Relaxed structures from a DFT study of these cases:
- H2 adsorbed on Si(100)-(2×1), with one H on each dimer atom, carrying the product of Si-H* + MoCl5 → Si-MoCl4* + HCl
- the reaction MoCl4* + H2 → MoHCl3* + HCl on Si(100)-(2×1), with one H on each dimer atom, carrying the product of Si-H* + MoCl5 → Si-MoCl4* + HCl

They can include metastable forms and reference structures, such as a clean host or a free molecule. Learned potentials proposed many of the starting structures, and made any amorphous part.

A slab (Cl4H23MoSi56, net moment 1 μB), relaxed in r2SCAN+rVV10 with the first 32 atoms held:
84
Lattice="10.8715 0 0 0 10.8715 0 0 0 27.5" pbc="T T F"
H 0.806 0.806 6.006
H 6.239 0.804 6
H 1.912 1.912 6.006
H 7.35 1.914 6
H 3.524 3.524 6.006
H 8.957 3.522 6
H 4.63 4.63 6.006
H 10.068 4.632 6
H 0.804 6.239 6
H 6.242 6.242 6.006
H 7.348 7.348 6.006
H 1.914 7.35 6
H 3.522 8.957 6
H 8.959 8.959 6.006
H 4.632 10.068 6
H 10.066 10.066 6.006
Si 0 0 6.928
Si 5.436 0 6.928
Si 2.718 2.718 6.928
Si 8.154 2.718 6.928
Si 0 5.436 6.928
Si 5.436 5.436 6.928
Si 2.718 8.154 6.928
Si 8.154 8.154 6.928
Si 4.077 1.359 8.287
Si 9.513 1.359 8.287
Si 1.359 4.077 8.287
Si 6.795 4.077 8.287
Si 4.077 6.795 8.287
Si 9.513 6.795 8.287
Si 1.359 9.513 8.287
Si 6.795 9.513 8.287
Si 8.13 0.02 9.643
Si 5.458 2.694 9.644
Si 10.849 2.747 9.642
Si 8.178 5.416 9.645
Si 2.691 5.46 9.643
Si 0.023 8.129 9.646
Si 5.417 8.177 9.645
Si 2.743 10.846 9.643
Si 1.362 1.365 10.909
Si 4.073 4.078 10.914
Si 6.797 6.793 10.925
Si 9.512 9.511 10.92
Si 6.793 1.352 11.081
Si 9.517 4.086 11.086
Si 1.359 6.796 11.089
Si 4.074 9.503 11.083
Si 0.002 0.007 12.219
Si 2.715 2.719 12.232
Si 5.424 5.441 12.229
Si 8.152 8.162 12.252
Si 8.155 2.72 12.467
Si 0.011 5.44 12.506
Si 2.723 8.142 12.493
Si 5.43 10.861 12.482
Si 9.59 1.292 13.706
Si 3.997 1.426 13.715
Si 1.442 3.995 13.741
Si 6.717 4.149 13.693
Si 4.149 6.705 13.747
Si 6.852 9.425 13.743
Si 1.295 9.603 13.703
Si 9.421 6.854 13.753
Si 2.208 0.512 14.946
Si 0.501 2.206 14.946
Si 4.952 3.2 14.924
Si 10.355 8.729 14.919
Si 8.625 10.408 14.937
Si 3.249 4.892 14.957
Si 7.625 5.916 14.957
Si 5.934 7.63 14.972
H 2.585 0.143 16.34
H 0.112 2.567 16.341
H 5.346 2.819 16.313
H 7.992 5.449 16.322
H 8.285 10.811 16.329
H 2.903 5.193 16.373
H 5.552 8.007 16.361
Cl 2.248 7.945 16.531
Mo 0.019 7.841 17.187
Cl 0.025 5.6 17.269
Cl 8.623 8.012 17.611
Cl 0.427 9.48 18.674

A slab (Cl4H25MoSi56, net moment 1 μB), relaxed in r2SCAN+rVV10 with the first 32 atoms held:
86
Lattice="10.8715 0 0 0 10.8715 0 0 0 27.5" pbc="T T F"
H 0.806 0.806 6.006
H 6.239 0.804 6
H 1.912 1.912 6.006
H 7.35 1.914 6
H 3.524 3.524 6.006
H 8.957 3.522 6
H 4.63 4.63 6.006
H 10.068 4.632 6
H 0.804 6.239 6
H 6.242 6.242 6.006
H 7.348 7.348 6.006
H 1.914 7.35 6
H 3.522 8.957 6
H 8.959 8.959 6.006
H 4.632 10.068 6
H 10.066 10.066 6.006
Si 0 0 6.928
Si 5.436 0 6.928
Si 2.718 2.718 6.928
Si 8.154 2.718 6.928
Si 0 5.436 6.928
Si 5.436 5.436 6.928
Si 2.718 8.154 6.928
Si 8.154 8.154 6.928
Si 4.077 1.359 8.287
Si 9.513 1.359 8.287
Si 1.359 4.077 8.287
Si 6.795 4.077 8.287
Si 4.077 6.795 8.287
Si 9.513 6.795 8.287
Si 1.359 9.513 8.287
Si 6.795 9.513 8.287
Si 8.13 0.02 9.642
Si 5.458 2.694 9.644
Si 10.849 2.746 9.642
Si 8.178 5.416 9.645
Si 2.692 5.46 9.643
Si 0.023 8.129 9.646
Si 5.416 8.177 9.644
Si 2.742 10.846 9.643
Si 1.362 1.365 10.909
Si 4.073 4.078 10.915
Si 6.796 6.793 10.924
Si 9.512 9.512 10.92
Si 6.793 1.352 11.082
Si 9.517 4.085 11.086
Si 1.36 6.796 11.089
Si 4.074 9.503 11.084
Si 0.002 0.007 12.22
Si 2.715 2.719 12.233
Si 5.424 5.44 12.23
Si 8.152 8.163 12.249
Si 8.156 2.719 12.468
Si 0.012 5.439 12.505
Si 2.724 8.141 12.494
Si 5.43 10.861 12.482
Si 9.591 1.291 13.708
Si 3.997 1.426 13.715
Si 1.442 3.994 13.742
Si 6.718 4.148 13.694
Si 4.15 6.704 13.749
Si 9.419 6.854 13.747
Si 6.851 9.424 13.742
Si 1.296 9.604 13.704
Si 2.208 0.512 14.947
Si 0.501 2.206 14.949
Si 4.953 3.2 14.925
Si 10.354 8.725 14.917
Si 8.624 10.406 14.937
Si 3.248 4.891 14.958
Si 7.628 5.915 14.956
Si 5.936 7.628 14.973
H 2.587 0.144 16.341
H 0.112 2.57 16.343
H 5.346 2.818 16.313
H 8.004 5.448 16.317
H 8.284 10.806 16.331
H 2.901 5.192 16.374
H 5.555 8.007 16.362
Cl 2.256 7.946 16.549
Mo 0.021 7.88 17.193
Cl 0.04 5.633 17.3
Cl 8.62 7.993 17.628
Cl 0.401 9.589 18.602
H 8.243 4.676 18.88
H 7.793 4.122 19.083

A slab (Cl4H25MoSi56, net moment 1 μB), relaxed in r2SCAN+rVV10 with the first 32 atoms held:
86
Lattice="10.8715 0 0 0 10.8715 0 0 0 27.5" pbc="T T F"
H 0.806 0.806 6.006
H 6.239 0.804 6
H 1.912 1.912 6.006
H 7.35 1.914 6
H 3.524 3.524 6.006
H 8.957 3.522 6
H 4.63 4.63 6.006
H 10.068 4.632 6
H 0.804 6.239 6
H 6.242 6.242 6.006
H 7.348 7.348 6.006
H 1.914 7.35 6
H 3.522 8.957 6
H 8.959 8.959 6.006
H 4.632 10.068 6
H 10.066 10.066 6.006
Si 0 0 6.928
Si 5.436 0 6.928
Si 2.718 2.718 6.928
Si 8.154 2.718 6.928
Si 0 5.436 6.928
Si 5.436 5.436 6.928
Si 2.718 8.154 6.928
Si 8.154 8.154 6.928
Si 4.077 1.359 8.287
Si 9.513 1.359 8.287
Si 1.359 4.077 8.287
Si 6.795 4.077 8.287
Si 4.077 6.795 8.287
Si 9.513 6.795 8.287
Si 1.359 9.513 8.287
Si 6.795 9.513 8.287
Si 8.13 0.021 9.643
Si 5.458 2.695 9.645
Si 10.849 2.747 9.642
Si 8.178 5.416 9.645
Si 2.692 5.46 9.643
Si 0.023 8.129 9.646
Si 5.416 8.177 9.644
Si 2.742 10.846 9.643
Si 1.362 1.365 10.909
Si 4.073 4.078 10.915
Si 6.795 6.792 10.923
Si 9.512 9.511 10.92
Si 6.793 1.352 11.082
Si 9.517 4.085 11.086
Si 1.36 6.796 11.089
Si 4.074 9.503 11.083
Si 0.003 0.007 12.219
Si 2.714 2.72 12.232
Si 5.424 5.441 12.231
Si 8.15 8.163 12.248
Si 8.156 2.719 12.469
Si 0.012 5.439 12.505
Si 2.724 8.141 12.494
Si 5.429 10.861 12.482
Si 9.591 1.291 13.708
Si 3.996 1.426 13.714
Si 1.441 3.994 13.742
Si 6.718 4.149 13.695
Si 9.416 6.853 13.745
Si 6.851 9.424 13.742
Si 1.297 9.604 13.702
Si 4.15 6.705 13.751
Si 2.208 0.512 14.947
Si 0.501 2.206 14.949
Si 4.951 3.2 14.926
Si 10.354 8.724 14.913
Si 8.623 10.404 14.936
Si 3.247 4.892 14.959
Si 7.628 5.917 14.96
Si 5.936 7.629 14.975
H 2.59 0.144 16.34
H 0.111 2.569 16.343
H 5.345 2.817 16.313
H 8.005 5.451 16.322
H 8.285 10.803 16.33
H 2.899 5.193 16.374
H 5.555 8.01 16.363
Cl 2.266 7.953 16.567
Mo 0.024 7.922 17.194
Cl 0.036 5.669 17.294
Cl 8.621 8 17.637
Cl 0.375 9.726 18.492
H 0.981 6.759 20.331
H 0.297 6.94 20.559

A slab (Cl4H23MoSi56, net moment 1 μB), relaxed in r2SCAN+rVV10 with the first 32 atoms held:
84
Lattice="10.8715 0 0 0 10.8715 0 0 0 27.5" pbc="T T F"
H 0.806 0.806 6.006
H 6.239 0.804 6
H 1.912 1.912 6.006
H 7.35 1.914 6
H 3.524 3.524 6.006
H 8.957 3.522 6
H 4.63 4.63 6.006
H 10.068 4.632 6
H 0.804 6.239 6
H 6.242 6.242 6.006
H 7.348 7.348 6.006
H 1.914 7.35 6
H 3.522 8.957 6
H 8.959 8.959 6.006
H 4.632 10.068 6
H 10.066 10.066 6.006
Si 0 0 6.928
Si 5.436 0 6.928
Si 2.718 2.718 6.928
Si 8.154 2.718 6.928
Si 0 5.436 6.928
Si 5.436 5.436 6.928
Si 2.718 8.154 6.928
Si 8.154 8.154 6.928
Si 4.077 1.359 8.287
Si 9.513 1.359 8.287
Si 1.359 4.077 8.287
Si 6.795 4.077 8.287
Si 4.077 6.795 8.287
Si 9.513 6.795 8.287
Si 1.359 9.513 8.287
Si 6.795 9.513 8.287
Si 8.13 0.02 9.643
Si 5.458 2.694 9.644
Si 10.849 2.746 9.642
Si 8.178 5.416 9.645
Si 2.692 5.46 9.643
Si 0.023 8.129 9.646
Si 5.416 8.177 9.644
Si 2.742 10.846 9.643
Si 1.362 1.365 10.909
Si 4.073 4.078 10.915
Si 6.796 6.793 10.924
Si 9.512 9.511 10.92
Si 6.793 1.353 11.082
Si 9.517 4.086 11.086
Si 1.36 6.796 11.089
Si 4.075 9.503 11.083
Si 0.002 0.007 12.219
Si 2.715 2.72 12.232
Si 5.424 5.441 12.231
Si 8.151 8.163 12.25
Si 8.155 2.72 12.468
Si 0.011 5.439 12.505
Si 2.724 8.141 12.494
Si 5.43 10.862 12.482
Si 9.591 1.292 13.707
Si 3.997 1.427 13.715
Si 1.442 3.995 13.741
Si 6.718 4.149 13.695
Si 4.15 6.705 13.749
Si 9.419 6.853 13.748
Si 6.851 9.424 13.742
Si 1.297 9.604 13.703
Si 2.208 0.513 14.947
Si 0.501 2.207 14.948
Si 4.951 3.201 14.925
Si 10.354 8.726 14.915
Si 8.624 10.406 14.936
Si 3.247 4.892 14.958
Si 7.627 5.916 14.959
Si 5.935 7.63 14.974
H 2.587 0.144 16.34
H 0.112 2.57 16.342
H 5.345 2.819 16.314
H 8 5.45 16.322
H 8.285 10.808 16.329
H 2.898 5.194 16.373
H 5.554 8.008 16.363
Cl 2.257 7.949 16.551
Mo 0.021 7.889 17.193
Cl 0.036 5.644 17.307
Cl 8.62 8.006 17.624
Cl 0.402 9.602 18.598

A slab (Cl3H24MoSi56, net moment 1 μB), relaxed in r2SCAN+rVV10 with the first 32 atoms held:
84
Lattice="10.8715 0 0 0 10.8715 0 0 0 27.5" pbc="T T F"
H 0.806 0.806 6.006
H 6.239 0.804 6
H 1.912 1.912 6.006
H 7.35 1.914 6
H 3.524 3.524 6.006
H 8.957 3.522 6
H 4.63 4.63 6.006
H 10.068 4.632 6
H 0.804 6.239 6
H 6.242 6.242 6.006
H 7.348 7.348 6.006
H 1.914 7.35 6
H 3.522 8.957 6
H 8.959 8.959 6.006
H 4.632 10.068 6
H 10.066 10.066 6.006
Si 0 0 6.928
Si 5.436 0 6.928
Si 2.718 2.718 6.928
Si 8.154 2.718 6.928
Si 0 5.436 6.928
Si 5.436 5.436 6.928
Si 2.718 8.154 6.928
Si 8.154 8.154 6.928
Si 4.077 1.359 8.287
Si 9.513 1.359 8.287
Si 1.359 4.077 8.287
Si 6.795 4.077 8.287
Si 4.077 6.795 8.287
Si 9.513 6.795 8.287
Si 1.359 9.513 8.287
Si 6.795 9.513 8.287
Si 8.134 0.023 9.643
Si 5.458 2.697 9.643
Si 10.849 2.739 9.644
Si 8.178 5.411 9.644
Si 2.692 5.464 9.642
Si 0.026 8.131 9.644
Si 5.411 8.176 9.644
Si 2.739 10.847 9.645
Si 1.359 1.357 10.922
Si 4.073 4.082 10.912
Si 6.794 6.792 10.915
Si 9.517 9.513 10.919
Si 6.797 1.359 11.079
Si 9.519 4.078 11.084
Si 1.359 6.798 11.089
Si 4.07 9.507 11.086
Si 10.866 0.002 12.248
Si 2.714 2.727 12.227
Si 5.429 5.44 12.23
Si 8.159 8.15 12.226
Si 8.158 2.718 12.478
Si 0.008 5.436 12.489
Si 2.716 8.15 12.504
Si 5.433 10.87 12.47
Si 9.589 1.293 13.737
Si 4.002 1.437 13.701
Si 1.441 4.005 13.734
Si 6.719 4.151 13.706
Si 4.154 6.713 13.743
Si 9.435 6.862 13.722
Si 6.868 9.435 13.704
Si 1.291 9.601 13.751
Si 2.22 0.54 14.947
Si 4.946 3.207 14.926
Si 7.64 5.934 14.932
Si 5.958 7.646 14.933
Si 10.33 8.664 14.949
Si 8.628 10.383 14.941
Si 0.506 2.226 14.957
Si 3.247 4.904 14.951
H 2.643 0.205 16.334
H 5.328 2.82 16.316
H 7.977 5.548 16.33
H 5.631 8.031 16.336
H 8.208 10.746 16.323
H 0.134 2.605 16.351
H 2.904 5.237 16.361
Cl 0.016 5.996 16.832
Mo 0.618 8.173 17.144
Cl 2.832 8.179 17.056
Cl 10.821 10.248 17.798
H 10.778 7.817 18.601
